Relaxed structures from a DFT study of interstitial Co in GaAl7N8 (Cm)

They can include metastable forms and reference structures, such as a clean host or a free molecule. Learned potentials proposed many of the starting structures, and made any amorphous part.

A periodic cell (Al28CoGa4N32, charge -2, atomic moments summing to 0.7 μB), relaxed in r2SCAN:
65
Lattice="-5.0094 -6.2314 -5.3961 5.0094 -6.2314 5.3961 -5.0098 -6.2314 5.3975" pbc="T T T"
Al -5.012 -7.772 -2.635
Al -2.477 -9.357 -1.801
N -4.369 -9.347 -1.837
N -4.405 -6.211 -1.787
Al -2.508 -6.216 -1.798
Al -2.31 -3.121 -1.809
N -6.962 -12.386 0.02
Ga -5.01 -9.368 0.001
N -1.907 -9.359 -0.004
N -6.961 -9.332 0.017
Al 0 -9.336 0.021
Ga -0.036 -6.272 0.023
N -1.975 -6.223 -0.014
N -1.753 -3.111 0.001
N -4.389 -10.977 0.875
Al -7.519 -10.889 0.916
Al -2.502 -10.938 0.873
N 0.613 -10.852 0.911
Al -2.517 -7.786 0.87
N -4.402 -7.739 0.868
Al -2.443 -4.625 0.884
N 0.607 -7.834 0.952
N 0.517 -4.752 0.989
N 0.518 -1.495 0.997
Al -5.009 -10.962 2.645
Al -4.989 -7.765 2.648
N -1.941 -7.777 2.605
Al -4.96 -14.013 2.696
N -6.867 -10.956 2.679
N -1.883 -10.958 2.66
Al 0.041 -10.877 2.704
Al -0.012 -4.689 2.738
N -1.908 -4.644 2.714
N -6.887 -14.015 2.754
N -1.857 -14.033 2.778
Al 0.026 -7.829 2.812
N 0.871 -9.403 3.444
Al -2.629 -9.466 3.505
N -4.513 -9.368 3.452
N -4.402 -6.203 3.518
N -4.414 -15.574 3.619
Al -2.514 -15.572 3.618
N -4.373 -12.46 3.595
Al -2.483 -12.475 3.613
Al -2.529 -6.193 3.563
N 0.681 -6.191 3.579
Al 2.544 -6.222 3.581
Co -1.565 -8.007 4.609
Ga 0.131 -9.203 5.317
Ga -4.983 -18.654 5.375
N -1.896 -12.459 5.415
Al 0.014 -12.407 5.398
Al -4.736 -9.365 5.399
N -2.704 -9.426 5.417
Al 0.024 -6.37 5.37
N 3.112 -6.217 5.362
Al -2.513 -14.013 6.319
Al -2.603 -10.962 6.334
N 0.653 -10.879 6.294
Al 2.689 -7.791 6.322
Al -2.611 -7.789 6.427
N 0.865 -7.69 6.445
N -1.851 -13.982 8.073
N -1.873 -10.891 8.081
Al 0.013 -10.865 8.056

A periodic cell (Al56CoGa8N64, charge +3), relaxed in r2SCAN:
129
Lattice="-10.0192 -6.2314 0.0014 10.0192 -6.2314 -0.0014 -0.0004 -6.2314 10.7936" pbc="T T T"
Ga -4.969 -9.347 0.012
N -1.91 -9.347 0.011
Al 0 -9.347 -0.001
N -1.933 -6.215 0.013
N 8.086 -6.248 0.011
N -1.897 -3.116 0.007
N 2.996 -3.115 0.084
Al -7.386 -7.585 0.789
Al 2.634 -4.877 0.788
Al -2.497 -10.906 0.914
N 0.618 -10.88 0.934
Al 2.513 -10.863 0.911
Al -2.497 -7.789 0.914
N 0.618 -7.814 0.934
Al 2.513 -7.831 0.911
N 5.637 -7.77 0.936
Al 7.513 -7.803 0.915
N -4.415 -7.742 0.92
N -4.382 -4.692 0.936
Al -2.507 -4.66 0.916
N 5.604 -4.721 0.918
N 0.696 -4.57 0.971
N 0.696 -1.661 0.971
Co 1.803 -3.115 1.807
Al -0.052 -13.966 2.745
Al -4.984 -10.896 2.7
N -1.916 -10.901 2.706
Al -0.015 -10.891 2.713
N 3.105 -10.92 2.699
Al 5.007 -10.904 2.705
N -6.975 -7.857 2.662
Al -4.985 -7.799 2.7
N -1.915 -7.794 2.706
Al -0.014 -7.804 2.713
N 3.105 -7.775 2.699
Al 5.007 -7.79 2.706
N 8.11 -7.792 2.71
N -1.91 -4.671 2.711
Al -0.052 -4.729 2.744
N 3.045 -4.607 2.662
N 0.705 -3.116 3.489
Al -2.511 -12.454 3.61
N 0.582 -12.451 3.606
Al 2.467 -12.441 3.609
N -4.447 -9.347 3.613
Al -2.514 -9.348 3.606
N 0.623 -9.347 3.563
Al 2.518 -9.347 3.608
N 5.593 -9.347 3.603
Al 7.485 -9.347 3.6
Al 2.467 -6.254 3.609
N -4.417 -6.244 3.559
Al -2.511 -6.241 3.61
N 0.583 -6.243 3.606
N 5.602 -6.22 3.558
Al -7.371 -9.347 3.837
Ga -5.004 -12.465 5.412
N -1.901 -12.467 5.399
Al -0.002 -12.454 5.411
N 3.057 -12.473 5.39
Ga 5.015 -12.461 5.41
N -1.958 -9.347 5.4
Ga -0.002 -9.347 5.402
N 3.108 -9.347 5.402
Al 5.011 -9.347 5.404
N 8.09 -9.347 5.383
N -1.901 -6.227 5.399
Al -0.002 -6.24 5.411
N 3.058 -6.222 5.39
Ga -0.002 -15.578 5.453
N -6.845 -9.347 5.53
Al -4.935 -9.347 5.454
Al -2.498 -14.015 6.307
N 0.634 -13.988 6.316
Al 2.528 -14.002 6.346
Al -7.491 -10.924 6.347
N -4.37 -10.888 6.334
Al -2.483 -10.913 6.312
N 0.624 -10.938 6.323
Al 2.515 -10.898 6.305
N 5.63 -10.867 6.323
Al 7.522 -10.911 6.306
N -4.37 -7.806 6.333
Al -2.483 -7.781 6.312
N 0.624 -7.756 6.323
Al 2.515 -7.796 6.305
N 5.63 -7.827 6.323
N 0.634 -4.706 6.316
Al 0.008 -17.131 8.105
Al -4.992 -14.018 8.102
N -1.886 -14.021 8.101
Al 0.008 -14.025 8.105
N 3.135 -14.03 8.105
N -6.884 -10.896 8.106
Al -4.983 -10.902 8.105
N -1.879 -10.907 8.104
Al 0.008 -10.907 8.089
N 3.121 -10.9 8.116
Al 5.027 -10.907 8.101
N 8.134 -10.905 8.1
Al -4.982 -7.792 8.105
N -1.88 -7.788 8.104
Al 0.008 -7.787 8.089
N 3.121 -7.794 8.116
Al -2.483 -15.579 8.996
N 0.605 -15.578 9.001
Al 2.512 -15.579 8.992
N -4.387 -12.463 8.992
Al -2.491 -12.459 8.982
N 0.644 -12.456 8.969
Al 2.54 -12.487 8.958
N 5.633 -12.463 8.99
Al 7.528 -12.467 8.981
Al -7.479 -12.439 8.959
N -4.373 -9.347 8.965
Al -2.485 -9.347 8.986
N 0.598 -9.347 8.988
Al 2.481 -9.347 8.974
N 5.623 -9.347 8.975
N 0.644 -6.239 8.968
N 3.166 -12.575 10.738
N -6.853 -12.351 10.739
Al -0.04 -9.347 10.731
Ga -0.002 -18.655 10.774
N 3.063 -15.579 10.79
Ga -0.002 -12.502 10.774
Al 5.072 -12.507 10.773
Al -4.947 -12.419 10.774
Ga -5.004 -9.347 10.792

A periodic cell (Al56CoGa8N64, charge +1, atomic moments summing to 2 μB), relaxed in r2SCAN:
129
Lattice="-10.0192 -6.2314 0.0014 10.0192 -6.2314 -0.0014 -0.0004 -6.2314 10.7936" pbc="T T T"
N -1.893 -9.346 0.003
N -6.901 -6.235 0.005
Al -4.995 -6.23 0
N 3.109 -6.228 0.001
N -1.9 -3.114 -0.001
Al 0.004 -3.11 0.002
N 3.062 -3.111 -0.001
Al -2.494 -10.902 0.897
N 0.62 -10.878 0.92
Al 2.512 -10.923 0.881
Al -7.503 -7.785 0.908
N -4.392 -7.756 0.922
Al -2.504 -7.793 0.896
N 0.618 -7.82 0.902
Al 2.505 -7.785 0.888
N 5.62 -7.757 0.922
Al 7.516 -7.793 0.901
N -4.38 -4.705 0.913
Al -2.493 -4.67 0.897
Al 2.512 -4.662 0.881
N 5.638 -4.705 0.912
N 0.62 -4.636 0.92
N 0.621 -1.589 0.924
Al -0.032 -7.794 2.64
N 3.158 -10.985 2.656
Al -4.966 -10.882 2.686
N -1.901 -10.905 2.698
Al -0.006 -10.925 2.688
N -6.895 -7.786 2.698
Al -4.997 -7.787 2.701
N -1.898 -7.794 2.696
N 3.098 -7.785 2.704
Al 5.02 -7.788 2.696
N 8.113 -7.793 2.698
Al -4.965 -4.701 2.686
N -1.9 -4.667 2.698
Al -0.005 -4.651 2.69
N 3.158 -4.603 2.657
Al -0.004 -1.56 2.696
Al 2.623 -9.482 3.513
N 0.642 -9.383 3.53
Al 2.593 -6.095 3.513
Al -2.492 -12.465 3.597
N 0.595 -12.468 3.594
Al 2.499 -12.492 3.592
N 5.588 -9.352 3.592
Al -7.494 -9.318 3.597
N -4.403 -9.341 3.6
Al -2.509 -9.348 3.59
Al 7.503 -9.346 3.591
N -4.367 -6.239 3.564
Al -2.481 -6.231 3.595
N 0.603 -6.197 3.578
N 5.622 -6.227 3.556
N 0.629 -3.111 3.557
Co 1.55 -7.795 4.504
Ga -0.008 -15.567 5.391
Ga -5.004 -12.46 5.397
N -1.908 -12.462 5.398
Al 0.001 -12.473 5.394
N 3.056 -12.463 5.39
Ga -0.048 -9.405 5.431
N -6.909 -9.347 5.396
Al -5.002 -9.346 5.397
N -1.965 -9.346 5.397
N 3.091 -9.338 5.394
Al 5.021 -9.348 5.398
N 8.054 -9.347 5.392
Ga -5.008 -6.232 5.394
N -1.911 -6.23 5.403
Al -0.038 -6.18 5.431
N 3.035 -6.241 5.389
Al -2.503 -14.017 6.304
N 0.613 -13.988 6.317
Al 2.507 -14.024 6.303
N 0.617 -10.953 6.327
Al -7.517 -10.889 6.309
N -4.4 -10.875 6.319
Al -2.51 -10.913 6.31
Al 2.507 -10.913 6.308
N 5.618 -10.869 6.318
Al 7.509 -10.902 6.309
N -4.398 -7.821 6.32
Al -2.511 -7.784 6.313
N 5.611 -7.82 6.324
N 0.613 -4.687 6.327
N 0.632 -7.747 6.363
Al 2.606 -7.787 6.464
Al 0.002 -17.136 8.106
Al -4.964 -14.022 8.128
N -1.901 -14.016 8.097
Al 0.002 -14.019 8.095
N 3.112 -14.025 8.095
N -6.907 -10.904 8.099
Al -5.005 -10.903 8.101
N -1.894 -10.906 8.097
Al 0.003 -10.908 8.107
N 3.113 -10.898 8.098
Al 5.015 -10.903 8.099
N 8.124 -10.911 8.096
Al -5.008 -7.791 8.098
N -1.899 -7.785 8.102
Al -0.007 -7.787 8.121
N 3.16 -7.793 8.185
Al -2.477 -15.583 8.997
N 0.592 -15.578 8.991
Al 2.494 -15.577 8.986
N -4.402 -12.455 8.997
Al -2.503 -12.458 8.993
N 0.628 -12.463 8.954
Al 2.523 -12.465 8.99
N 5.598 -12.463 8.992
Al 7.501 -12.462 8.989
Al -7.493 -12.449 9.019
Al 2.499 -9.36 9.013
N 5.651 -9.355 8.96
N -4.387 -9.347 8.956
Al -2.492 -9.347 8.994
N 0.598 -9.346 8.997
N 0.632 -6.232 8.96
Ga -5.005 -15.578 10.791
Al 0.009 -15.584 10.787
N 3.053 -15.582 10.79
N -1.948 -12.464 10.792
Ga 0 -12.455 10.782
Al 5.018 -12.461 10.792
N 8.063 -12.465 10.788
Ga -5.01 -9.349 10.789
Ga -0.006 -6.237 10.792

A periodic cell (Al56CoGa8N64, charge -1), relaxed in r2SCAN:
129
Lattice="-10.0192 -6.2314 0.0014 10.0192 -6.2314 -0.0014 -0.0004 -6.2314 10.7936" pbc="T T T"
Al 0.008 -9.385 0.011
N 3.071 -9.338 0.001
Ga 5.013 -9.341 0.005
Ga -10.013 -6.231 0.002
N -6.895 -6.231 0.008
Al -4.989 -6.231 0.003
Al 0.009 -3.077 0.01
N 3.071 -3.124 0
Ga 5.012 -3.121 0.005
Al -2.483 -10.902 0.91
N 0.627 -10.906 0.923
Al 2.519 -10.899 0.907
Al -7.5 -7.795 0.908
N -4.383 -7.758 0.927
Al -2.482 -7.797 0.907
Al 2.513 -7.755 0.943
N 5.654 -7.758 0.928
Al 7.536 -7.792 0.909
N -4.382 -4.703 0.926
Al -2.482 -4.666 0.907
Al 2.513 -4.708 0.943
N 5.654 -4.704 0.928
N 0.627 -1.556 0.923
N 0.637 -8.058 1.047
N 0.638 -4.403 1.049
Co 0.809 -6.231 1.562
Al -4.974 -10.905 2.711
N -1.879 -10.899 2.707
Al 0.025 -10.906 2.703
N 3.124 -10.913 2.704
Al -9.994 -7.788 2.704
N -6.895 -7.781 2.705
Al -4.994 -7.792 2.704
N -1.937 -7.806 2.725
N 3.183 -7.818 2.736
Al 5.046 -7.789 2.709
N 8.14 -7.795 2.705
Al -4.994 -4.67 2.704
N -1.937 -4.657 2.725
N 3.184 -4.645 2.736
Al -0.053 -7.875 2.788
Al -0.053 -4.588 2.788
Al 2.493 -6.231 3.532
Al -2.461 -12.463 3.6
N 0.603 -12.463 3.602
Al 2.505 -12.463 3.592
Al -2.518 -9.358 3.608
N 0.641 -9.385 3.62
Al -7.48 -9.346 3.604
N -4.403 -9.346 3.612
Al 2.539 -9.349 3.603
N 5.616 -9.348 3.611
Al 7.501 -9.336 3.608
N -4.388 -6.231 3.567
Al -2.491 -6.231 3.613
N 5.672 -6.231 3.566
N 0.641 -3.077 3.621
N 0.582 -6.231 3.683
Ga 0 -15.58 5.422
N -1.891 -12.463 5.406
Al 0.017 -12.462 5.396
N 3.057 -12.463 5.397
Ga 5.01 -12.462 5.4
N 3.117 -9.35 5.409
N -6.903 -9.344 5.41
Al -5.003 -9.348 5.402
N -1.956 -9.347 5.407
Ga 0 -9.345 5.422
Al 5.016 -9.345 5.401
N 8.064 -9.347 5.406
N -1.907 -6.231 5.418
Al 0.005 -6.231 5.431
N 3.052 -6.232 5.38
Ga 4.997 -6.231 5.383
Al -2.506 -14.018 6.299
N 0.624 -13.992 6.307
Al 2.515 -14.025 6.304
Al -7.508 -10.906 6.298
N -4.395 -10.876 6.319
Al -2.506 -10.907 6.299
N 0.624 -10.933 6.307
Al 2.515 -10.9 6.304
N 5.626 -10.871 6.323
Al 7.517 -10.908 6.31
N -4.393 -7.822 6.324
Al -2.502 -7.786 6.312
N 0.619 -7.757 6.344
Al 2.511 -7.788 6.296
N 5.624 -7.817 6.317
N 0.619 -4.705 6.343
N -1.901 -14.019 8.088
Al 0 -14.046 8.058
N 3.123 -14.028 8.091
Al -10.008 -10.909 8.112
N -6.912 -10.898 8.098
Al -5.02 -10.895 8.092
N -1.901 -10.907 8.088
Al 0 -10.879 8.058
N 3.123 -10.897 8.091
Al 5.02 -10.905 8.102
N 8.131 -10.906 8.099
Al -5 -7.789 8.103
N -1.889 -7.788 8.101
Al 0.011 -7.785 8.11
N 3.107 -7.796 8.097
Al 5 -7.799 8.091
N 0.646 -12.463 8.797
Al -2.564 -12.463 8.944
Al -2.486 -15.579 8.995
N 0.597 -15.58 8.993
Al 2.505 -15.571 9.001
Al -7.484 -12.463 9.003
N -4.448 -12.462 8.973
Al 2.546 -12.463 8.988
N 5.633 -12.463 8.982
Al 7.525 -12.463 8.988
Al 2.504 -9.354 9.001
N -4.379 -9.348 8.955
Al -2.486 -9.347 8.995
N 0.597 -9.345 8.992
N 5.641 -9.345 8.954
N 0.637 -6.231 8.96
Ga -0.113 -12.463 10.513
N -2.036 -12.463 10.731
N 3.187 -12.463 10.747
N -1.903 -15.587 10.789
Al 5.056 -12.462 10.79
N 8.069 -12.463 10.79
N -1.902 -9.339 10.789

A periodic cell (Al56CoGa8N64, atomic moments summing to 1 μB), relaxed in r2SCAN:
129
Lattice="-10.0192 -6.2314 0.0014 10.0192 -6.2314 -0.0014 -0.0004 -6.2314 10.7936" pbc="T T T"
Ga -0.004 -12.464 0.009
N -1.898 -9.348 0.005
N -6.909 -6.231 0.011
Al -5.008 -6.227 0.005
N -1.895 -3.119 0
Al 0.009 -3.117 0.007
N 3.053 -3.116 0.003
Al -2.504 -10.905 0.902
N 0.617 -10.883 0.906
Al 2.51 -10.908 0.906
Al -7.508 -7.786 0.912
N -4.406 -7.757 0.921
Al -2.521 -7.793 0.891
N 0.623 -7.811 0.879
Al 2.52 -7.783 0.887
N 5.647 -7.756 0.904
Al 7.53 -7.795 0.898
N -4.387 -4.704 0.921
Al -2.499 -4.67 0.904
Al 2.51 -4.678 0.905
N 5.625 -4.706 0.919
N 0.617 -4.639 0.918
N 0.616 -1.593 0.926
Al -0.053 -7.802 2.607
N 3.179 -7.778 2.643
N -1.9 -10.905 2.695
Al 0.003 -10.922 2.672
N 3.137 -10.92 2.691
N -6.909 -7.787 2.705
Al -5.013 -7.787 2.702
N -1.93 -7.797 2.684
Al 5.051 -7.786 2.681
N 8.13 -7.796 2.696
Al -4.994 -4.68 2.698
N -1.897 -4.673 2.7
Al 0.004 -4.67 2.692
N 3.12 -4.679 2.695
Al 5.013 -4.677 2.695
Al 0.01 -1.566 2.699
N 0.662 -9.389 3.413
Al -2.478 -12.466 3.592
N 0.592 -12.47 3.593
Al 2.502 -12.459 3.59
Al -7.492 -9.353 3.597
Al -2.533 -9.355 3.578
N -4.428 -9.349 3.595
Al 2.574 -9.335 3.553
N 5.615 -9.349 3.592
Al 7.514 -9.348 3.589
Al 2.533 -6.251 3.575
N -4.383 -6.235 3.562
Al -2.493 -6.232 3.596
N 0.589 -6.21 3.561
N 5.653 -6.229 3.553
N 0.628 -3.119 3.558
Co 0.981 -7.892 4.661
Ga -0.003 -15.559 5.391
Ga -4.995 -12.458 5.387
N -1.905 -12.464 5.4
Al 0.003 -12.485 5.392
N 3.049 -12.457 5.394
Ga 5.003 -12.456 5.395
Ga -0.165 -9.505 5.442
N -2.052 -9.377 5.406
N -6.914 -9.34 5.4
Al -5.009 -9.346 5.401
N 3.13 -9.348 5.405
Al 5.027 -9.344 5.394
N 8.059 -9.345 5.394
N -1.947 -6.213 5.414
N 3.093 -6.207 5.395
Al -0.077 -6.133 5.457
Al -2.5 -14.019 6.307
N 0.616 -13.986 6.321
Al 2.509 -14.019 6.301
N 0.611 -10.978 6.337
Al -7.507 -10.896 6.303
N -4.416 -10.875 6.333
Al -2.547 -10.938 6.326
Al 2.514 -10.89 6.298
N 5.616 -10.866 6.324
Al 7.495 -10.89 6.318
N -4.407 -7.817 6.323
Al -2.519 -7.78 6.317
N 5.628 -7.818 6.325
N 0.615 -4.657 6.334
Al 2.596 -7.761 6.368
N 0.682 -7.631 6.483
Al 0.009 -17.135 8.113
Al -4.977 -14.021 8.118
N -1.898 -14.016 8.101
Al 0.004 -14.017 8.098
N 3.106 -14.023 8.097
Al 5.004 -14.022 8.099
N -6.916 -10.902 8.103
Al -5.021 -10.905 8.107
N -1.899 -10.908 8.101
Al 0 -10.906 8.115
N 3.106 -10.895 8.096
Al 5.006 -10.898 8.099
N 8.126 -10.91 8.1
N -1.908 -7.786 8.108
N 3.159 -7.79 8.147
Al -0.005 -7.772 8.152
Al -2.479 -15.583 8.999
N 0.591 -15.572 8.993
Al 2.493 -15.578 8.989
Al -7.5 -12.46 9.009
N -4.408 -12.455 9.003
Al -2.51 -12.461 8.996
N 0.625 -12.46 8.952
Al 2.521 -12.458 8.988
N 5.597 -12.459 8.987
Al 7.499 -12.46 8.992
N 5.649 -9.353 8.963
N -4.39 -9.348 8.956
Al -2.496 -9.348 8.998
N 0.594 -9.349 9.008
Al 2.499 -9.345 8.998
N 0.625 -6.218 8.991
Al 0.01 -15.584 10.788
N 3.055 -15.582 10.785
N -1.955 -12.463 10.793
Ga -0.001 -12.452 10.78
N 3.112 -12.456 10.783
Al 5.017 -12.463 10.789
N 8.063 -12.463 10.79
Ga -5.012 -9.346 10.793
Ga 5.002 -9.35 10.792

A periodic cell (Al56CoGa8N64, charge +2, atomic moments summing to 1 μB), relaxed in r2SCAN:
129
Lattice="-10.0192 -6.2314 0.0014 10.0192 -6.2314 -0.0014 -0.0004 -6.2314 10.7936" pbc="T T T"
Ga -4.999 -9.347 0.027
N -1.908 -9.347 0.009
N -1.949 -6.228 0.003
N 8.07 -6.235 0.002
N -1.897 -3.116 0.006
N 2.98 -3.115 0.093
Al -7.415 -7.581 0.83
Al 2.603 -4.882 0.828
Al -2.502 -10.903 0.909
N 0.617 -10.871 0.927
Al 2.511 -10.865 0.91
Al -2.503 -7.791 0.909
N 0.617 -7.823 0.927
Al 2.511 -7.829 0.909
N 5.64 -7.768 0.934
Al 7.521 -7.796 0.909
N -4.412 -7.744 0.924
N -4.38 -4.694 0.935
Al -2.499 -4.667 0.91
N 5.607 -4.718 0.923
N 0.647 -4.646 0.926
N 0.648 -1.586 0.926
Co 1.761 -3.116 1.789
Al -0.035 -13.96 2.719
Al -4.989 -10.909 2.708
N -1.909 -10.901 2.702
Al -0.007 -10.89 2.706
N 3.111 -10.911 2.7
Al 5.014 -10.903 2.707
N -6.926 -7.8 2.694
Al -4.988 -7.784 2.708
N -1.909 -7.794 2.702
Al -0.007 -7.805 2.705
N 3.111 -7.783 2.7
Al 5.014 -7.791 2.707
N 8.119 -7.79 2.704
N -1.9 -4.673 2.705
Al -0.035 -4.736 2.718
N 3.092 -4.661 2.692
N 0.694 -3.116 3.485
Al -2.497 -12.457 3.606
N 0.592 -12.445 3.604
Al 2.488 -12.444 3.612
N -4.437 -9.347 3.612
Al -2.512 -9.347 3.6
N 0.628 -9.347 3.564
Al 2.524 -9.347 3.607
N 5.602 -9.347 3.607
Al 7.498 -9.347 3.591
N -4.394 -6.233 3.567
Al -2.497 -6.237 3.606
N 0.592 -6.25 3.604
Al 2.488 -6.25 3.611
N 5.625 -6.229 3.566
Al -7.351 -9.346 3.79
Ga 0.011 -15.578 5.411
Ga -5.002 -12.469 5.411
N -1.894 -12.468 5.397
Al 0.008 -12.454 5.406
N 3.061 -12.464 5.402
Ga 5.017 -12.455 5.41
Al -4.94 -9.347 5.445
N -1.958 -9.347 5.397
Ga -0.002 -9.347 5.401
N 3.107 -9.347 5.406
Al 5.012 -9.347 5.407
N 8.092 -9.347 5.377
N -1.894 -6.226 5.397
Al 0.007 -6.239 5.405
N 3.061 -6.23 5.402
N -6.848 -9.347 5.507
Al -2.491 -14.018 6.303
N 0.633 -13.992 6.306
Al 2.526 -14.007 6.334
Al -7.493 -10.919 6.335
N -4.367 -10.887 6.332
Al -2.479 -10.915 6.309
N 0.626 -10.935 6.322
Al 2.518 -10.897 6.314
N 5.636 -10.864 6.328
Al 7.528 -10.907 6.302
N -4.367 -7.807 6.331
Al -2.479 -7.779 6.309
N 0.626 -7.758 6.322
Al 2.517 -7.796 6.314
N 5.635 -7.829 6.328
N 0.632 -4.702 6.306
Al -5 -14.024 8.106
N -1.889 -14.025 8.098
Al 0.008 -14.028 8.092
N 3.133 -14.03 8.1
Al -10.011 -10.898 8.094
N -6.887 -10.897 8.102
Al -4.986 -10.903 8.103
N -1.883 -10.911 8.103
Al 0.008 -10.911 8.091
N 3.115 -10.899 8.124
Al 5.019 -10.902 8.104
N 8.13 -10.901 8.096
Al -4.986 -7.79 8.102
N -1.884 -7.784 8.103
Al 0.008 -7.784 8.091
N 3.115 -7.796 8.124
Al -2.49 -15.579 9
N 0.601 -15.578 8.994
Al 2.508 -15.579 8.988
N -4.394 -12.465 8.987
Al -2.497 -12.465 8.982
N 0.637 -12.468 8.954
Al 2.532 -12.486 8.966
N 5.625 -12.46 8.986
Al 7.523 -12.461 8.981
Al -7.488 -12.44 8.968
N -4.371 -9.347 8.961
Al -2.48 -9.347 8.988
N 0.594 -9.347 8.984
Al 2.479 -9.347 8.998
N 5.618 -9.347 8.985
N 0.637 -6.227 8.954
N 3.162 -12.567 10.745
N -6.857 -12.359 10.747
Al -0.028 -9.348 10.741
Ga -0.008 -18.663 10.772
Al 0 -15.579 10.789
N 3.066 -15.579 10.785
Ga -0.008 -12.494 10.772
Al 5.066 -12.498 10.776
Al -4.953 -12.427 10.777
Ga -5.001 -9.347 10.792

A periodic cell (Al28CoGa4N32, charge +3), relaxed in r2SCAN:
65
Lattice="-5.0094 -6.2314 -5.3961 5.0094 -6.2314 5.3961 -5.0098 -6.2314 5.3975" pbc="T T T"
Al -4.963 -7.794 -2.644
Al -2.371 -3.317 -1.916
N -4.37 -9.37 -1.819
Al -2.48 -9.309 -1.806
Al -2.507 -6.274 -1.809
N -4.406 -6.216 -1.781
Al -7.511 -9.37 -1.741
Al -5.072 -12.408 0.028
N -1.91 -9.361 -0.011
Ga -5.024 -9.345 0.014
Al -5.015 -6.242 0.02
N -1.965 -6.226 -0.014
N -1.98 -3.039 -0.037
N -6.976 -9.356 0.055
Al -7.538 -10.941 0.875
N -4.397 -10.936 0.916
Al -2.526 -10.891 0.906
N 0.582 -10.88 0.921
N -4.43 -7.764 0.944
Al -2.527 -7.798 0.888
N 0.589 -7.823 0.901
Al -2.523 -4.688 0.907
N 0.573 -4.645 0.915
N 0.575 -1.588 0.94
N -6.867 -11.024 2.635
Al -0.072 -7.797 2.622
N -6.886 -14.019 2.664
Al -4.993 -14.025 2.706
Al -4.973 -10.946 2.685
N -1.893 -10.902 2.703
Al 0 -10.92 2.701
Al -5.009 -7.79 2.719
N -1.934 -7.797 2.686
N -1.893 -4.677 2.706
Al -0.002 -4.656 2.695
N -1.841 -14.029 2.843
N -4.357 -12.481 3.542
Al 2.613 -6.03 3.479
N -4.394 -15.571 3.583
N -4.468 -9.361 3.593
Al -2.55 -9.346 3.568
N 0.694 -9.276 3.595
N 0.663 -6.311 3.63
N -4.431 -6.222 3.558
Al -2.523 -6.241 3.578
Al -2.475 -12.447 3.656
Co 1.771 -7.792 4.498
Al -5.018 -15.58 5.38
Ga -5.031 -12.472 5.369
Ga -0.086 -9.425 5.426
Al -4.998 -9.333 5.396
N -1.992 -9.336 5.361
N 2.98 -6.309 5.354
Ga -5.002 -6.245 5.394
N -1.93 -6.247 5.369
N -1.914 -12.455 5.452
N 0.686 -7.765 6.221
Al -2.549 -14.017 6.301
Al -2.538 -10.882 6.268
N 0.616 -10.943 6.314
Al -2.53 -7.788 6.289
Al 2.626 -7.791 6.542
N -1.858 -10.799 8.026
Al 0.035 -10.875 8.083
N -1.985 -14.017 8.196

A periodic cell (Al28CoGa4N32, charge +3), relaxed in r2SCAN:
65
Lattice="-5.0094 -6.2314 -5.3961 5.0094 -6.2314 5.3961 -5.0098 -6.2314 5.3975" pbc="T T T"
Al -5.019 -7.804 -2.763
N -4.339 -9.384 -1.997
Al -7.531 -9.384 -1.809
Al -2.453 -9.385 -1.849
N -4.433 -6.269 -1.805
Al -2.539 -6.291 -1.799
Ga -4.911 -9.384 -0.28
Ga -0.061 -12.466 0.032
N -1.959 -9.385 -0.012
Al -0.039 -9.385 0.016
N -2.019 -6.275 0
Ga -0.06 -6.304 0.033
N -1.947 -3.153 0.024
Al -0.062 -3.154 0.003
N -6.911 -9.384 0.096
Al -7.597 -11.006 0.883
Al -2.527 -10.923 0.912
Al -2.525 -7.846 0.912
Al -2.538 -4.707 0.926
N 0.58 -4.693 0.863
N 0.579 -1.615 0.862
N -4.499 -10.895 0.962
N 0.566 -10.899 0.952
N -4.498 -7.875 0.963
N 0.567 -7.871 0.953
Co -5.761 -9.384 1.796
Al -0.009 -4.734 2.634
Al -5.02 -14.092 2.706
N -1.895 -14.074 2.714
N -6.915 -14.036 2.681
N -6.86 -10.873 2.673
N -1.963 -10.949 2.705
Al -0.052 -10.935 2.721
N -1.961 -7.819 2.704
Al -0.051 -7.834 2.721
N -1.895 -4.694 2.714
Al -4.918 -11.144 2.822
Al -4.917 -7.624 2.822
N -4.521 -9.384 3.501
N -4.419 -15.615 3.632
N -4.36 -12.615 3.632
Al -2.474 -12.533 3.613
Al -2.53 -9.384 3.576
N 0.569 -9.385 3.576
N 0.576 -6.268 3.592
N -4.36 -6.152 3.632
Al -2.473 -6.236 3.613
Al 2.47 -6.248 3.597
Al 2.425 -9.384 3.678
N -1.919 -12.498 5.404
Al -0.037 -12.487 5.399
N -2.015 -9.385 5.376
Ga -0.054 -9.384 5.413
N -1.922 -6.27 5.404
Al -0.04 -6.283 5.399
N 2.989 -6.263 5.397
Al -2.587 -13.993 6.278
N 0.584 -10.98 6.328
Al -2.534 -10.943 6.283
Al -2.535 -7.826 6.282
N 0.583 -7.788 6.33
Al 2.469 -7.832 6.322
N -1.849 -14.127 8.068
N -1.905 -10.965 8.078
Al -0.01 -10.906 8.101
